Relaxed structures: C2/m TaSb2(001) on I222 Ag2BaSnS4(010)

6 cells of TaSb2(001) on 2 of Ag2BaSnS4(010), with [1-10] along [10-1]; the film is strained by +0.8% and −2.7% in the plane and +0.8% along its normal. The learned potential PET-MAD placed the film on the substrate, for up to three pairs of terminations. DFT then relaxed up to 6 Å on each side of the interface, with the rest of the substrate held and the rest of the film rigid, and the same atoms of each slab alone.

The interface (28 Ag, 14 Ba, 56 S, 48 Sb, 14 Sn and 24 Ta atoms), relaxed in r2SCAN+rVV10:
184
Lattice="6.8451 8.0893 0 -6.8451 8.0893 0 0 0 51.84" pbc="T T F"
S -2.105 2.489 6.57
S 2.104 5.598 6.569
S -2.105 10.578 6.57
S 2.104 13.687 6.569
Sn -3.421 4.047 7.824
Sn 3.424 4.047 7.824
Ag -0.133 2.587 7.978
Ag 0.138 5.498 7.982
Ag -0.133 10.677 7.978
Ag 0.138 13.588 7.982
Ba -3.42 8.087 8.101
Ba 3.425 8.087 8.101
S 1.956 2.684 9.233
S -1.954 5.408 9.231
S 1.956 10.773 9.233
S -1.954 13.498 9.231
S -5.437 6.705 10.229
S 1.408 6.705 10.229
S -1.41 9.476 10.229
S 5.436 9.476 10.229
Sn -0.001 0.002 11.598
Ba 0 4.046 11.553
Ag -3.394 6.562 11.577
Ag 3.451 6.562 11.577
Sn -0.001 8.092 11.598
Ag -3.45 9.612 11.579
Ag 3.396 9.612 11.579
Ba 0 12.136 11.553
S -1.39 6.71 12.986
S 5.455 6.71 12.986
S -5.455 9.468 12.986
S 1.39 9.468 12.986
S -2.032 2.666 13.778
S 2.032 5.423 13.778
S -2.032 10.755 13.778
S 2.032 13.513 13.778
Ag 0 2.521 15.17
Sn -3.423 4.045 15.17
Sn 3.423 4.045 15.17
Ag 0 5.568 15.17
Ba -3.423 8.089 15.17
Ba 3.423 8.089 15.17
Ag 0 10.611 15.17
Ag 0 13.657 15.17
S 2.032 2.666 16.561
S -2.032 5.423 16.561
S 2.032 10.755 16.561
S -2.032 13.513 16.561
S -5.455 6.71 17.354
S 1.39 6.71 17.354
S -1.39 9.468 17.354
S 5.455 9.468 17.354
Sn 0 0 18.745
Ba 0 4.045 18.745
Ag -3.423 6.566 18.745
Ag 3.423 6.566 18.745
Sn 0 8.089 18.745
Ag -3.423 9.613 18.745
Ag 3.423 9.613 18.745
Ba 0 12.134 18.745
S -1.39 6.71 20.136
S 5.455 6.71 20.136
S -5.455 9.468 20.136
S 1.39 9.468 20.136
S -2.032 2.666 20.929
S 2.032 5.423 20.929
S -2.032 10.755 20.929
S 2.032 13.513 20.929
Ag 0 2.521 22.32
Sn -3.423 4.045 22.32
Sn 3.423 4.045 22.32
Ag 0 5.568 22.32
Ba -3.423 8.089 22.32
Ba 3.423 8.089 22.32
Ag 0 10.611 22.32
Ag 0 13.657 22.32
S 2.032 2.666 23.711
S -2.032 5.423 23.711
S 2.032 10.755 23.711
S -2.032 13.513 23.711
S -5.455 6.71 24.504
S 1.39 6.71 24.504
S -1.39 9.468 24.504
S 5.455 9.468 24.504
Ag 3.446 9.6 25.843
Ba 0.013 12.126 25.799
Ag -3.365 6.512 25.881
Ag 3.314 6.499 25.95
Sn -6.819 8.102 25.888
Sn -0.019 8.078 25.902
Ag -3.509 9.693 25.852
Ba -0.019 4.044 26.139
S 5.399 6.682 27.177
S -1.339 6.688 27.341
S 1.484 9.431 27.257
S -5.527 9.499 27.327
S -2.018 10.765 27.833
S 2.014 13.477 27.888
S 2.088 5.44 28.448
S -1.976 2.832 28.707
Ba -3.388 8.188 29.216
Ag 0.193 10.641 29.238
Ag -0.143 13.593 29.187
Ba 3.606 8.107 29.285
Sn -2.699 12.467 29.483
Sn 2.695 11.765 29.553
Ag 0.53 5.388 30.397
Ag -0.763 3.107 30.976
S -3.858 10.767 31.033
S -0.164 15.361 30.97
S -3.587 5.649 31.066
S -0.547 9.245 31.14
Ta 1.412 9.502 32.633
Ta -1.831 10.748 32.611
Ta 1.646 3.994 32.658
Ta -1.819 5.394 32.716
Ta -5.252 6.786 32.655
Ta 5.199 8.064 32.735
Sb 0.665 6.737 33.004
Sb 4.03 10.699 32.956
Sb 4.093 5.402 33.057
Sb 0.708 1.374 33.217
Sb -2.803 8.085 33.212
Sb 0.614 12.162 33.155
Sb 3.041 8.11 34.708
Sb -0.346 4.052 34.774
Sb -3.773 5.393 34.806
Sb -0.375 9.464 34.819
Sb -3.749 10.798 34.807
Sb -0.325 14.84 34.843
Ta 2.139 5.382 35.262
Ta -1.314 6.753 35.306
Ta -4.709 8.069 35.344
Ta 5.525 9.435 35.283
Ta 2.088 10.796 35.289
Ta -1.298 12.146 35.301
Sb 0.726 1.489 37.302
Sb 4.148 5.534 37.302
Sb 0.726 6.882 37.302
Sb -2.697 8.23 37.302
Sb 4.148 10.927 37.302
Sb 0.726 12.275 37.302
Sb 1.589 4.053 37.828
Sb -1.834 5.401 37.828
Sb -5.256 6.749 37.828
Sb 5.011 8.098 37.828
Sb 1.589 9.446 37.828
Sb -1.834 10.794 37.828
Ta 0.198 5.541 39.81
Ta -3.225 6.889 39.81
Ta -6.647 8.238 39.81
Ta 3.62 9.586 39.81
Ta 0.198 10.934 39.81
Ta -3.225 12.282 39.81
Sb -0.757 2.833 40.384
Sb 2.666 6.877 40.384
Sb -0.757 8.226 40.384
Sb -4.179 9.574 40.384
Sb 2.666 12.27 40.384
Sb -0.757 13.619 40.384
Sb 1.67 4.211 42.017
Sb -1.753 5.559 42.017
Sb -5.175 6.907 42.017
Sb 5.092 8.255 42.017
Sb 1.67 9.604 42.017
Sb -1.753 10.952 42.017
Ta 0.714 1.513 42.543
Ta 4.137 5.558 42.543
Ta 0.714 6.906 42.543
Ta -2.708 8.254 42.543
Ta 4.137 10.951 42.543
Ta 0.714 12.299 42.543
Sb -0.646 3.091 44.552
Sb 2.777 7.135 44.552
Sb -0.646 8.484 44.552
Sb -4.068 9.832 44.552
Sb 2.777 12.528 44.552
Sb -0.646 13.876 44.552
Sb 0.296 0.439 45.249
Sb 3.719 4.484 45.249
Sb 0.296 5.832 45.249
Sb -3.126 7.18 45.249
Sb 3.719 9.877 45.249
Sb 0.296 11.225 45.249

The strained slab of C2/m TaSb2(001) alone (48 Sb and 24 Ta atoms), relaxed in r2SCAN+rVV10:
72
Lattice="6.8451 8.0893 0 -6.8451 8.0893 0 0 0 25.6" pbc="T T F"
Sb 0.684 1.392 6.548
Sb 4.107 5.437 6.548
Sb 0.685 6.785 6.548
Sb -2.738 8.133 6.547
Sb 4.107 10.829 6.548
Sb 0.684 12.178 6.547
Ta 1.653 4.153 6.654
Ta -1.769 5.501 6.654
Ta -5.192 6.849 6.654
Ta 5.076 8.197 6.654
Ta 1.654 9.546 6.654
Ta -1.769 10.894 6.654
Sb -0.37 4.015 8.564
Sb -3.792 5.363 8.564
Sb 3.053 8.059 8.563
Sb -0.37 9.408 8.564
Sb -3.792 10.756 8.563
Sb -0.37 14.8 8.563
Ta 2.114 5.361 9.01
Ta -1.309 6.71 9.01
Ta -4.732 8.058 9.01
Ta 5.536 9.406 9.01
Ta 2.114 10.754 9.01
Ta -1.309 12.103 9.01
Sb 0.728 1.47 11.047
Sb 4.151 5.514 11.047
Sb 0.728 6.862 11.047
Sb -2.694 8.211 11.047
Sb 4.151 10.907 11.047
Sb 0.728 12.255 11.047
Sb 1.591 4.034 11.574
Sb -1.831 5.382 11.574
Sb -5.254 6.73 11.574
Sb 5.014 8.078 11.574
Sb 1.591 9.426 11.574
Sb -1.831 10.775 11.574
Ta 0.2 5.522 13.556
Ta -3.222 6.87 13.556
Ta -6.645 8.218 13.556
Ta 3.623 9.566 13.556
Ta 0.2 10.915 13.556
Ta -3.222 12.263 13.556
Sb -0.754 2.813 14.13
Sb 2.668 6.858 14.13
Sb -0.754 8.206 14.13
Sb -4.177 9.554 14.13
Sb 2.668 12.251 14.13
Sb -0.754 13.599 14.13
Sb 1.672 4.191 15.763
Sb -1.75 5.539 15.763
Sb -5.173 6.888 15.763
Sb 5.095 8.236 15.763
Sb 1.672 9.584 15.763
Sb -1.75 10.932 15.763
Ta 0.717 1.494 16.288
Ta 4.139 5.538 16.288
Ta 0.717 6.887 16.288
Ta -2.706 8.235 16.288
Ta 4.139 10.931 16.288
Ta 0.717 12.279 16.288
Sb -0.643 3.071 18.298
Sb 2.779 7.116 18.298
Sb -0.643 8.464 18.298
Sb -4.066 9.812 18.298
Sb 2.779 12.509 18.298
Sb -0.643 13.857 18.298
Sb 0.299 0.42 18.994
Sb 3.721 4.464 18.994
Sb 0.299 5.813 18.994
Sb -3.124 7.161 18.994
Sb 3.721 9.857 18.994
Sb 0.299 11.206 18.994

The interface (28 Ag, 14 Ba, 56 S, 48 Sb, 14 Sn and 24 Ta atoms), relaxed in r2SCAN+rVV10:
184
Lattice="6.8451 8.0893 0 -6.8451 8.0893 0 0 0 53.76" pbc="T T F"
S -2.105 2.489 7.152
S 2.104 5.598 7.15
S -2.105 10.578 7.152
S 2.104 13.687 7.15
Sn -3.421 4.047 8.405
Sn 3.424 4.047 8.405
Ag -0.133 2.587 8.559
Ag 0.138 5.498 8.564
Ag -0.133 10.677 8.559
Ag 0.138 13.588 8.564
Ba -3.42 8.087 8.683
Ba 3.425 8.087 8.683
S 1.956 2.684 9.815
S -1.954 5.408 9.813
S 1.956 10.773 9.815
S -1.954 13.498 9.813
S -5.437 6.705 10.811
S 1.408 6.705 10.811
S -1.41 9.476 10.811
S 5.436 9.476 10.811
Ba 0 4.046 12.135
Ba 0 12.136 12.135
Sn -0.001 0.002 12.18
Ag -3.394 6.562 12.159
Ag 3.451 6.562 12.159
Sn -0.001 8.092 12.18
Ag -3.45 9.612 12.161
Ag 3.396 9.612 12.161
S -1.39 6.71 13.568
S 5.455 6.71 13.568
S -5.455 9.468 13.568
S 1.39 9.468 13.568
S -2.032 2.666 14.36
S 2.032 5.423 14.36
S -2.032 10.755 14.36
S 2.032 13.513 14.36
Ag 0 2.521 15.751
Sn -3.423 4.045 15.751
Sn 3.423 4.045 15.751
Ag 0 5.568 15.751
Ba -3.423 8.089 15.751
Ba 3.423 8.089 15.751
Ag 0 10.611 15.751
Ag 0 13.657 15.751
S 2.032 2.666 17.143
S -2.032 5.423 17.143
S 2.032 10.755 17.143
S -2.032 13.513 17.143
S -5.455 6.71 17.935
S 1.39 6.71 17.935
S -1.39 9.468 17.935
S 5.455 9.468 17.935
Sn 0 0 19.327
Ba 0 4.045 19.327
Ag -3.423 6.566 19.327
Ag 3.423 6.566 19.327
Sn 0 8.089 19.327
Ag -3.423 9.613 19.327
Ag 3.423 9.613 19.327
Ba 0 12.134 19.327
S -1.39 6.71 20.718
S 5.455 6.71 20.718
S -5.455 9.468 20.718
S 1.39 9.468 20.718
S -2.032 2.666 21.51
S 2.032 5.423 21.51
S -2.032 10.755 21.51
S 2.032 13.513 21.51
Ag 0 2.521 22.902
Sn -3.423 4.045 22.902
Sn 3.423 4.045 22.902
Ag 0 5.568 22.902
Ba -3.423 8.089 22.902
Ba 3.423 8.089 22.902
Ag 0 10.611 22.902
Ag 0 13.657 22.902
S 2.032 2.666 24.293
S -2.032 5.423 24.293
S 2.032 10.755 24.293
S -2.032 13.513 24.293
S -5.455 6.71 25.086
S 1.39 6.71 25.086
S -1.39 9.468 25.086
S 5.455 9.468 25.086
Ag -3.401 6.468 26.433
Ag -3.459 9.572 26.392
Ag 3.426 6.56 26.468
Sn -6.829 8.098 26.458
Sn 0.015 8.094 26.482
Ag 3.429 9.608 26.462
Ba -0.098 4.037 26.557
Ba 0.029 12.092 26.562
S -1.354 6.653 27.798
S -5.473 9.547 27.803
S 5.471 6.725 27.854
S 1.427 9.479 27.856
S 2.018 5.354 28.655
S 2.028 13.327 28.76
S -1.591 10.535 29.035
S -2.128 2.891 29.073
Ba -3.483 7.937 29.639
Sn -3.346 11.937 29.799
Ba 3.485 8.248 29.889
Ag 0.005 13.823 30.067
Ag -0.192 2.329 30.387
Sn 3.27 12.311 30.696
Ag 0.821 5.88 30.796
S 4.628 5.556 31.176
S -1.641 5.85 31.193
S -4.678 10.363 31.15
Ag -0.592 9.839 31.787
S 2.113 10.339 32.185
Sb 1.427 14.113 32.671
Sb -2.131 7.699 32.788
Sb 1.278 4 32.867
Sb 1.578 7.821 32.857
Sb 5.441 9.113 32.956
Sb -1.681 12.026 33.033
Ta 3.035 9.644 34.56
Ta -0.445 2.953 34.787
Ta -3.881 7.058 34.82
Ta -0.354 8.399 34.819
Ta -0.356 13.782 34.792
Ta 3.085 4.359 34.916
Sb -2.887 4.316 35.186
Sb 0.53 5.688 35.321
Sb 4.01 7.021 35.263
Sb -6.274 8.407 35.295
Sb -2.87 9.73 35.294
Sb 0.594 11.063 35.302
Sb 1.53 2.993 36.932
Sb -1.858 7.042 36.909
Sb 1.623 8.419 36.894
Sb 4.921 9.729 36.887
Sb 1.568 13.793 36.939
Sb -1.801 12.46 36.977
Ta -0.945 4.314 37.44
Ta 2.527 11.101 37.445
Ta 2.542 5.695 37.461
Ta 5.94 7.055 37.463
Ta -4.321 8.372 37.482
Ta -0.875 9.733 37.465
Sb -2.936 4.49 39.455
Sb 0.486 5.838 39.455
Sb 3.909 7.186 39.455
Sb -6.359 8.535 39.455
Sb -2.936 9.883 39.455
Sb 0.486 11.231 39.455
Sb -0.377 3.009 39.982
Sb 3.046 4.358 39.982
Sb -3.799 7.054 39.982
Sb -0.377 8.402 39.982
Sb 3.046 9.751 39.982
Sb -0.377 13.795 39.982
Ta -2.413 3.149 41.972
Ta 1.01 4.497 41.972
Ta 4.432 5.845 41.972
Ta -5.836 7.193 41.972
Ta -2.413 8.541 41.972
Ta 1.01 9.89 41.972
Sb -1.46 5.866 42.452
Sb 1.963 7.214 42.452
Sb 5.385 8.562 42.452
Sb -4.882 9.91 42.452
Sb -1.46 11.258 42.452
Sb 1.963 12.607 42.452
Sb -0.433 3.125 44.229
Sb 2.989 4.473 44.229
Sb -3.856 7.17 44.229
Sb -0.433 8.518 44.229
Sb 2.989 9.866 44.229
Sb -0.433 13.91 44.229
Ta -2.925 4.526 44.549
Ta 0.498 5.874 44.549
Ta 3.92 7.222 44.549
Ta -6.347 8.57 44.549
Ta -2.925 9.919 44.549
Ta 0.498 11.267 44.549
Sb -1.133 5.026 46.606
Sb 2.29 6.375 46.606
Sb 5.713 7.723 46.606
Sb -4.555 9.071 46.606
Sb -1.132 10.419 46.606
Sb 2.29 11.768 46.606

The strained slab of C2/m TaSb2(001) alone (48 Sb and 24 Ta atoms), relaxed in r2SCAN+rVV10:
72
Lattice="6.8451 8.0893 0 -6.8451 8.0893 0 0 0 26.88" pbc="T T F"
Sb -2.305 2.742 6.586
Sb 1.698 2.679 6.628
Sb 4.539 5.439 6.586
Sb -2.307 8.136 6.586
Sb 1.697 8.073 6.627
Sb 1.697 13.465 6.628
Ta -0.31 3.003 8.516
Ta 2.936 4.269 8.523
Ta -3.909 6.965 8.523
Ta -0.31 8.396 8.515
Ta 2.936 9.662 8.523
Ta -0.311 13.789 8.516
Sb -2.889 4.364 8.976
Sb 0.539 5.689 9.004
Sb 3.956 7.061 8.976
Sb -6.306 8.386 9.004
Sb -2.889 9.758 8.976
Sb 0.539 11.082 9.005
Sb -1.873 7.044 10.617
Sb 4.972 9.741 10.617
Sb -1.873 12.437 10.617
Sb 1.543 3.007 10.716
Sb 1.543 8.399 10.715
Sb 1.544 13.792 10.716
Ta -0.908 4.328 11.158
Ta 2.492 5.684 11.151
Ta 5.937 7.024 11.158
Ta -4.353 8.38 11.151
Ta -0.908 9.721 11.158
Ta 2.492 11.077 11.151
Sb -2.953 4.483 13.158
Sb 0.469 5.831 13.158
Sb 3.892 7.179 13.158
Sb -6.376 8.528 13.158
Sb -2.953 9.876 13.158
Sb 0.469 11.224 13.158
Sb -0.394 3.002 13.685
Sb 3.029 4.351 13.685
Sb -3.816 7.047 13.685
Sb -0.394 8.395 13.685
Sb 3.029 9.743 13.685
Sb -0.394 13.788 13.685
Ta -2.43 3.141 15.675
Ta 0.993 4.49 15.675
Ta 4.415 5.838 15.675
Ta -5.853 7.186 15.675
Ta -2.43 8.534 15.675
Ta 0.992 9.883 15.675
Sb -1.477 5.859 16.155
Sb 1.946 7.207 16.155
Sb 5.368 8.555 16.155
Sb -4.899 9.903 16.155
Sb -1.477 11.251 16.155
Sb 1.946 12.6 16.155
Sb -0.451 3.118 17.932
Sb 2.972 4.466 17.932
Sb -3.873 7.162 17.932
Sb -0.451 8.511 17.932
Sb 2.972 9.859 17.932
Sb -0.45 13.903 17.932
Ta -2.942 4.519 18.252
Ta 0.481 5.867 18.252
Ta 3.903 7.215 18.252
Ta -6.364 8.563 18.252
Ta -2.942 9.912 18.252
Ta 0.481 11.26 18.252
Sb -1.15 5.019 20.309
Sb 2.273 6.367 20.309
Sb 5.696 7.716 20.309
Sb -4.572 9.064 20.309
Sb -1.15 10.412 20.309
Sb 2.273 11.76 20.309
